Relaxed structures: SnY4S7

Hydrostatic pressure was applied to SnY4S7. The atoms and the lattice relaxed at each pressure.

SnY4S7 (P-3m1), relaxed in optPBE-vdW (VASP):
{"group": "P-3m1", "cell": {"a": 4.044, "c": 22.031}, "sites": [["S", "1b", 0, 0, 0.5], ["S", "2c", 0, 0, 0.218], ["S", "2d", "1/3", "2/3", 0.6371], ["S", "2d", "1/3", "2/3", 0.9188], ["Sn", "1a", 0, 0, 0], ["Y", "2d", "1/3", "2/3", 0.1625], ["Y", "2d", "1/3", "2/3", 0.4185]]}

SnY4S7 (P-3m1), relaxed in LDA (SIESTA):
{"group": "P-3m1", "cell": {"a": 3.944, "c": 21.172}, "sites": [["S", "1b", 0, 0, 0.5], ["S", "2c", 0, 0, 0.223], ["S", "2d", "1/3", "2/3", 0.6402], ["S", "2d", "1/3", "2/3", 0.9172], ["Sn", "1a", 0, 0, 0], ["Y", "2d", "1/3", "2/3", 0.1649], ["Y", "2d", "1/3", "2/3", 0.4179]]}

SnY4S7 (P-3m1), at 0.5 GPa, relaxed in r2SCAN+rVV10 (VASP):
{"group": "P-3m1", "cell": {"a": 4.008, "c": 21.471}, "sites": [["S", "1b", 0, 0, 0.5], ["S", "2c", 0, 0, 0.2206], ["S", "2d", "1/3", "2/3", 0.6395], ["S", "2d", "1/3", "2/3", 0.9188], ["Sn", "1a", 0, 0, 0], ["Y", "2d", "1/3", "2/3", 0.164], ["Y", "2d", "1/3", "2/3", 0.4172]]}

SnY4S7 (P-3m1), at 0.5 GPa, relaxed in rev-vdW-DF2 (Quantum ESPRESSO):
{"group": "P-3m1", "cell": {"a": 3.997, "c": 21.471}, "sites": [["S", "1b", 0, 0, 0.5], ["S", "2c", 0, 0, 0.2218], ["S", "2d", "1/3", "2/3", 0.6398], ["S", "2d", "1/3", "2/3", 0.9178], ["Sn", "1a", 0, 0, 0], ["Y", "2d", "1/3", "2/3", 0.1646], ["Y", "2d", "1/3", "2/3", 0.4176]]}

SnY4S7 (P-3m1), at 0.5 GPa, relaxed in optPBE-vdW (VASP):
{"group": "P-3m1", "cell": {"a": 4.033, "c": 21.801}, "sites": [["S", "1b", 0, 0, 0.5], ["S", "2c", 0, 0, 0.22], ["S", "2d", "1/3", "2/3", 0.6384], ["S", "2d", "1/3", "2/3", 0.9181], ["Sn", "1a", 0, 0, 0], ["Y", "2d", "1/3", "2/3", 0.1638], ["Y", "2d", "1/3", "2/3", 0.4179]]}

SnY4S7 (P-3m1), at 0.5 GPa, relaxed in LDA (SIESTA):
{"group": "P-3m1", "cell": {"a": 3.934, "c": 21.01}, "sites": [["S", "1b", 0, 0, 0.5], ["S", "2c", 0, 0, 0.2245], ["S", "2d", "1/3", "2/3", 0.6413], ["S", "2d", "1/3", "2/3", 0.9167], ["Sn", "1a", 0, 0, 0], ["Y", "2d", "1/3", "2/3", 0.1659], ["Y", "2d", "1/3", "2/3", 0.4175]]}

SnY4S7 (P-3m1), at 1 GPa, relaxed in r2SCAN+rVV10 (VASP):
{"group": "P-3m1", "cell": {"a": 3.998, "c": 21.316}, "sites": [["S", "1b", 0, 0, 0.5], ["S", "2c", 0, 0, 0.2219], ["S", "2d", "1/3", "2/3", 0.6404], ["S", "2d", "1/3", "2/3", 0.9184], ["Sn", "1a", 0, 0, 0], ["Y", "2d", "1/3", "2/3", 0.1648], ["Y", "2d", "1/3", "2/3", 0.4169]]}

SnY4S7 (P-3m1), at 1 GPa, relaxed in rev-vdW-DF2 (Quantum ESPRESSO):
{"group": "P-3m1", "cell": {"a": 3.987, "c": 21.309}, "sites": [["S", "1b", 0, 0, 0.5], ["S", "2c", 0, 0, 0.2232], ["S", "2d", "1/3", "2/3", 0.6407], ["S", "2d", "1/3", "2/3", 0.9174], ["Sn", "1a", 0, 0, 0], ["Y", "2d", "1/3", "2/3", 0.1654], ["Y", "2d", "1/3", "2/3", 0.4172]]}

SnY4S7 (P-3m1), at 1 GPa, relaxed in optPBE-vdW (VASP):
{"group": "P-3m1", "cell": {"a": 4.022, "c": 21.619}, "sites": [["S", "1b", 0, 0, 0.5], ["S", "2c", 0, 0, 0.2216], ["S", "2d", "1/3", "2/3", 0.6395], ["S", "2d", "1/3", "2/3", 0.9176], ["Sn", "1a", 0, 0, 0], ["Y", "2d", "1/3", "2/3", 0.1648], ["Y", "2d", "1/3", "2/3", 0.4174]]}

SnY4S7 (P-3m1), at 1 GPa, relaxed in LDA (SIESTA):
{"group": "P-3m1", "cell": {"a": 3.925, "c": 20.882}, "sites": [["S", "1b", 0, 0, 0.5], ["S", "2c", 0, 0, 0.2256], ["S", "2d", "1/3", "2/3", 0.6421], ["S", "2d", "1/3", "2/3", 0.9164], ["Sn", "1a", 0, 0, 0], ["Y", "2d", "1/3", "2/3", 0.1665], ["Y", "2d", "1/3", "2/3", 0.4172]]}

SnY4S7 (P-3m1), at 1.5 GPa, relaxed in r2SCAN+rVV10 (VASP):
{"group": "P-3m1", "cell": {"a": 3.989, "c": 21.187}, "sites": [["S", "1b", 0, 0, 0.5], ["S", "2c", 0, 0, 0.223], ["S", "2d", "1/3", "2/3", 0.6412], ["S", "2d", "1/3", "2/3", 0.9181], ["Sn", "1a", 0, 0, 0], ["Y", "2d", "1/3", "2/3", 0.1654], ["Y", "2d", "1/3", "2/3", 0.4166]]}

SnY4S7 (P-3m1), at 1.5 GPa, relaxed in rev-vdW-DF2 (Quantum ESPRESSO):
{"group": "P-3m1", "cell": {"a": 3.977, "c": 21.179}, "sites": [["S", "1b", 0, 0, 0.5], ["S", "2c", 0, 0, 0.2244], ["S", "2d", "1/3", "2/3", 0.6415], ["S", "2d", "1/3", "2/3", 0.917], ["Sn", "1a", 0, 0, 0], ["Y", "2d", "1/3", "2/3", 0.1661], ["Y", "2d", "1/3", "2/3", 0.4169]]}

SnY4S7 (P-3m1), at 1.5 GPa, relaxed in optPBE-vdW (VASP):
{"group": "P-3m1", "cell": {"a": 4.012, "c": 21.467}, "sites": [["S", "1b", 0, 0, 0.5], ["S", "2c", 0, 0, 0.2229], ["S", "2d", "1/3", "2/3", 0.6404], ["S", "2d", "1/3", "2/3", 0.9173], ["Sn", "1a", 0, 0, 0], ["Y", "2d", "1/3", "2/3", 0.1655], ["Y", "2d", "1/3", "2/3", 0.4171]]}

SnY4S7 (P-3m1), at 1.5 GPa, relaxed in LDA (SIESTA):
{"group": "P-3m1", "cell": {"a": 3.916, "c": 20.776}, "sites": [["S", "1b", 0, 0, 0.5], ["S", "2c", 0, 0, 0.2266], ["S", "2d", "1/3", "2/3", 0.6428], ["S", "2d", "1/3", "2/3", 0.9161], ["Sn", "1a", 0, 0, 0], ["Y", "2d", "1/3", "2/3", 0.1671], ["Y", "2d", "1/3", "2/3", 0.4169]]}
